Relaxed structures from a DFT study of Ge on Hf's site in HfSiO4 (I41/amd)

They can include metastable forms and reference structures, such as a clean host or a free molecule. Learned potentials proposed many of the starting structures, and made any amorphous part.

A periodic cell (GeHf29O120Si30), relaxed in HSEsol:
180
Lattice="9.8199 3.2733 8.8908 3.2733 -9.8199 -8.8908 -3.2733 9.8199 -8.8908" pbc="T T T"
O 0.007 1.228 -15.903
Si 0.003 0.018 -14.822
O 1.192 -3.271 -14.421
O 1.209 0.017 -13.745
Hf 3.277 -0.026 -13.338
Si 0 3.271 -13.321
O 3.273 -2.074 -12.976
O 3.271 2.041 -12.919
O -0.003 2.062 -12.253
O -0.001 4.478 -12.246
Si 3.273 -3.273 -11.873
Hf 0.003 -0.011 -11.853
Si 3.269 3.246 -11.848
O 2.068 -0.1 -11.43
O 4.476 -0.095 -11.431
O -2.074 6.556 -11.425
O 2.003 -3.275 -10.918
O 4.543 -3.272 -10.918
O 2.064 3.237 -10.77
O 4.473 3.235 -10.769
Si 3.274 -6.372 -10.35
Si 3.272 -0.175 -10.35
Hf -0.02 3.263 -10.364
Hf 6.546 3.273 -10.369
O 6.533 -1.21 -9.967
O -0.002 1.196 -9.962
O 6.538 1.205 -9.962
O -0.002 5.337 -9.951
O 3.276 -7.608 -9.29
O 3.273 -5.139 -9.254
O 3.273 -1.407 -9.254
O 3.27 1.061 -9.29
O 3.28 5.307 -9.296
Hf 3.281 -9.77 -8.899
Si 6.535 -0.006 -8.893
Hf 3.265 3.223 -8.899
Si -0.001 6.547 -8.88
Ge 3.273 -3.273 -8.599
O 1.378 -3.272 -8.482
O 5.167 -3.275 -8.482
O 1.191 3.249 -8.487
O 5.336 3.257 -8.482
O 7.756 3.289 -8.482
O 5.338 -6.528 -7.813
O 1.208 -0.019 -7.813
O 5.329 -0.017 -7.816
O 7.741 0.001 -7.82
O -1.213 6.55 -7.818
O 1.212 6.543 -7.818
Hf 3.276 -6.525 -7.393
Si 6.425 -3.277 -7.412
Hf 3.269 -0.022 -7.393
Si -0.022 3.263 -7.416
Si 6.546 3.273 -7.409
Hf 3.281 6.53 -7.41
O 3.274 -4.453 -6.966
O 3.272 -2.094 -6.966
O 3.265 2.045 -7.012
O 9.824 2.091 -7.011
O 3.268 4.455 -7.011
O -0.009 4.475 -6.352
O 0.008 8.618 -6.352
O 6.474 -4.482 -6.334
O 6.471 -2.072 -6.337
O -0.01 2.061 -6.339
O 6.545 2.064 -6.338
O 6.548 4.482 -6.338
Hf 6.547 -6.552 -5.922
Si 3.273 -3.273 -5.856
Hf -0.001 0.005 -5.922
Hf 6.541 -0.004 -5.928
Si 3.269 3.255 -5.931
Hf -0.001 6.546 -5.929
Hf 6.551 6.55 -5.928
O 4.479 -6.543 -5.507
O 2.066 -0.004 -5.507
O 4.474 -0.007 -5.509
O 8.602 0.003 -5.54
O 2.08 6.544 -5.53
O 4.49 6.543 -5.54
O 8.618 6.553 -5.509
O 8.595 -3.285 -4.861
O 2.064 3.256 -4.854
O 4.48 3.253 -4.863
O 8.612 3.294 -4.864
O 2.078 9.825 -4.859
O 2.066 -3.272 -4.804
O 4.48 -3.275 -4.804
Si 9.803 0 -4.459
Si 3.289 6.546 -4.459
Hf 6.548 -3.281 -4.43
Si 3.272 0.002 -4.43
Hf -0.005 3.299 -4.447
Hf 6.546 3.273 -4.445
O -0.001 5.347 -4.085
O 6.549 -5.358 -4.024
O 6.561 -1.213 -4.032
O 0.001 1.232 -4.028
O 6.555 1.202 -4.034
O 6.537 5.345 -4.034
O 6.531 7.759 -4.032
O 9.817 -5.34 -3.368
O 3.273 -1.204 -3.356
O 9.771 -1.216 -3.4
O 3.275 1.211 -3.362
O 9.772 1.214 -3.398
O 3.32 5.332 -3.398
O 3.321 7.763 -3.4
Hf 9.824 -3.267 -2.962
Si 0.004 0.027 -2.957
Si 6.566 -0.005 -2.956
Hf 3.269 3.284 -2.962
Si 6.526 6.551 -2.956
Hf 3.268 9.813 -2.962
Hf 3.273 -3.273 -2.922
O 5.339 3.27 -2.556
O 7.753 3.276 -2.556
O 5.346 -3.283 -2.534
O 7.759 -3.29 -2.549
O 11.889 -3.178 -2.54
O 1.204 3.373 -2.539
O 5.333 9.837 -2.549
O 1.209 0.036 -1.879
O 5.358 -0.007 -1.882
O 7.769 -0.005 -1.876
O 5.323 6.552 -1.876
O 7.734 6.553 -1.882
Si 6.558 -3.296 -1.469
Hf 3.292 0.01 -1.474
Hf 9.877 -0.002 -1.519
Si 6.546 3.273 -1.482
Hf 3.216 6.548 -1.519
Si 6.534 9.842 -1.469
O 9.827 -4.479 -1.072
O 3.275 -2.064 -1.06
O 9.832 -2.063 -1.077
O 3.274 2.077 -1.071
O 9.826 2.057 -1.073
O 3.266 4.489 -1.073
O 6.568 -2.084 -0.4
O 6.559 2.065 -0.408
O 6.533 4.481 -0.408
O 6.524 8.631 -0.4
O 6.539 11.059 -0.405
Si 9.83 -3.268 -0.002
Hf 6.6 -0.007 0.003
Si 3.271 3.285 0.001
Si 9.821 3.261 0.001
Hf 6.492 6.554 0.003
O 2.081 0.024 0.404
O 4.508 0.006 0.406
O 8.736 0 0.403
O 4.356 6.546 0.403
O 8.584 6.54 0.406
O 8.624 -3.275 1.071
O 11.036 -3.256 1.075
O 4.477 3.277 1.077
O 8.615 3.269 1.077
Si 3.294 0.01 1.474
Si 9.941 0.003 1.479
Hf 6.546 3.273 1.479
Hf 6.538 9.837 1.481
O 6.578 -1.207 1.884
O 6.576 1.203 1.882
O 6.516 5.343 1.882
O 6.514 7.753 1.884
O 9.895 -1.201 2.554
O 3.282 1.212 2.552
O 9.892 1.208 2.556
Si 6.563 -0.001 2.96
Si 6.53 6.547 2.96
O 5.339 3.27 3.374
O 7.753 3.276 3.374
O 7.77 0.011 4.03
O 7.741 6.541 4.032
Si 6.546 3.273 4.449
Hf 9.817 0.008 4.46
O 9.816 2.084 4.867
O 6.548 2.066 5.523
O 8.619 3.311 7.013

A periodic cell (GeHf29O120Si30, charge -2), relaxed in HSEsol:
180
Lattice="9.8199 3.2733 8.8908 3.2733 -9.8199 -8.8908 -3.2733 9.8199 -8.8908" pbc="T T T"
O -0.002 1.206 -15.903
Si -0.004 0.012 -14.822
O 1.2 -3.271 -14.408
O 1.204 0.006 -13.75
Hf 3.27 -0.006 -13.334
Si -0.002 3.261 -13.335
O 3.272 -2.063 -12.969
O 3.288 2.07 -12.919
O -0.003 4.473 -12.264
O 0.004 2.063 -12.247
Si 3.273 -3.273 -11.878
Hf 0.002 -0.005 -11.854
Si 3.277 3.284 -11.854
O 2.067 0.015 -11.456
O 4.477 0.01 -11.454
O -2.067 6.545 -11.431
O 1.977 -3.272 -10.955
O 4.569 -3.275 -10.955
O 2.065 3.305 -10.789
O 4.488 3.31 -10.789
Si 3.273 -6.593 -10.369
Si 3.272 0.046 -10.369
Hf 0.005 3.272 -10.378
Hf 6.546 3.273 -10.374
O 6.565 -1.193 -9.977
O 0.005 1.212 -9.955
O 6.537 1.213 -9.961
O -0.003 5.338 -9.961
O 3.271 -7.844 -9.352
O 3.275 1.298 -9.352
O 3.276 -5.461 -9.252
O 3.269 -1.086 -9.252
O 3.279 5.351 -9.292
Ge 3.273 -3.274 -8.89
Si 6.545 0.001 -8.892
Hf 3.276 3.288 -8.884
Hf 9.816 3.259 -8.884
Si 0 6.546 -8.89
O 5.46 -3.27 -8.529
O 1.212 3.279 -8.482
O 5.342 3.281 -8.48
O 7.75 3.265 -8.48
O 5.353 -6.565 -7.804
O 1.193 0.019 -7.804
O 5.353 0.019 -7.805
O 7.759 -0.006 -7.826
O -1.209 6.549 -7.82
O 1.208 6.544 -7.82
Hf 3.273 -6.51 -7.421
Si 6.592 -3.273 -7.412
Hf 3.273 -0.037 -7.421
Si 0.005 3.269 -7.411
Si 6.546 3.273 -7.407
Hf 3.274 6.551 -7.403
O 3.274 2.067 -7.012
O 9.815 2.062 -6.988
O 3.278 4.484 -6.988
O 3.272 -4.569 -6.826
O 3.274 -1.978 -6.825
O 6.556 -4.478 -6.327
O 6.561 -2.068 -6.324
O -0.008 2.067 -6.334
O 6.559 2.068 -6.334
O 0.001 4.48 -6.35
O 6.533 4.478 -6.334
O -0.002 8.613 -6.35
Hf 6.539 -6.543 -5.924
Si 3.273 -3.273 -5.903
Hf 0.007 -0.004 -5.924
Hf 6.541 -0.002 -5.926
Si 3.276 3.261 -5.931
Hf 0 6.546 -5.924
Hf 6.551 6.549 -5.926
O 4.494 -6.595 -5.492
O 2.051 0.049 -5.492
O 8.609 -0.005 -5.534
O 4.497 0.051 -5.49
O 2.072 6.544 -5.517
O 8.595 6.496 -5.49
O 4.483 6.551 -5.534
O 8.617 -3.288 -4.862
O 2.068 3.267 -4.859
O 4.484 3.251 -4.858
O 8.608 3.295 -4.858
O 2.061 9.819 -4.85
O 2.062 -3.274 -4.811
O 4.483 -3.273 -4.811
Hf 6.541 -3.271 -4.447
Si 3.274 0.012 -4.445
Si 9.808 0.001 -4.445
Hf 0.002 3.279 -4.443
Hf 6.546 3.273 -4.445
Si 3.285 6.545 -4.445
O 0 5.336 -4.079
O 6.546 -5.335 -4.04
O 6.552 -1.205 -4.03
O -0.015 1.203 -4.028
O 6.568 1.211 -4.032
O 6.524 5.335 -4.032
O 6.54 7.751 -4.03
O 9.829 -5.339 -3.374
O 3.275 -1.2 -3.373
O 9.771 -1.222 -3.398
O 3.268 1.21 -3.356
O 9.769 1.224 -3.4
O 3.324 5.322 -3.4
O 3.321 7.768 -3.398
Hf 3.273 -3.273 -2.966
Hf 9.823 -3.266 -2.966
Si 6.558 0.003 -2.959
Hf 3.271 3.278 -2.964
Si 6.534 6.543 -2.959
Hf 3.269 9.812 -2.966
O 7.752 -3.281 -2.556
O 11.888 -3.283 -2.563
O 1.205 3.258 -2.566
O 5.341 3.26 -2.556
O 7.751 3.286 -2.556
O 5.34 9.827 -2.556
O 5.339 -3.272 -2.54
O 1.208 -0.032 -1.898
O 5.335 0.005 -1.902
O 7.753 0.001 -1.878
O 5.34 6.545 -1.878
O 7.757 6.542 -1.902
Si 6.55 -3.268 -1.479
Hf 3.268 0.001 -1.487
Hf 9.856 0 -1.469
Si 6.546 3.273 -1.483
Hf 3.236 6.546 -1.469
Si 6.542 9.814 -1.479
O 9.828 -4.486 -1.07
O 3.275 -2.065 -1.07
O 9.801 -2.08 -1.086
O 3.267 2.061 -1.064
O 9.8 2.08 -1.084
O 3.292 4.466 -1.084
O 6.54 -2.061 -0.408
O 6.538 2.069 -0.41
O 6.554 4.477 -0.41
O 6.552 8.608 -0.408
O 6.54 11.015 -0.401
Si 9.82 -3.274 -0.001
Hf 6.531 0.003 -0.006
Si 3.273 3.274 0.002
Si 9.819 3.272 0.002
Hf 6.561 6.544 -0.006
O 2.061 -0.006 0.409
O 4.468 0.006 0.402
O 10.905 -0.004 0.362
O 8.624 6.541 0.402
O 8.522 0.002 0.462
O 4.571 6.544 0.462
O 8.607 -3.268 1.065
O 11.013 -3.292 1.085
O 4.486 3.282 1.071
O 8.607 3.264 1.071
Si 3.267 0.004 1.48
Si 9.774 -0.001 1.479
Hf 6.546 3.273 1.484
Hf 6.545 9.815 1.488
O 6.514 -1.208 1.899
O 6.51 1.215 1.899
O 6.583 5.331 1.899
O 6.578 7.755 1.899
O 9.804 -1.206 2.566
O 3.28 1.206 2.557
O 9.81 1.204 2.564
Si 6.536 0.004 2.964
Si 6.557 6.543 2.964
O 5.339 3.283 3.375
O 7.754 3.264 3.375
O 7.749 0.015 4.029
O 7.758 6.547 4.041
Hf 9.825 -0.002 4.444
Si 6.546 3.273 4.446
O 9.82 2.061 4.851
O 6.537 2.066 5.517
Si 9.816 3.263 5.928
O 8.604 3.237 6.993
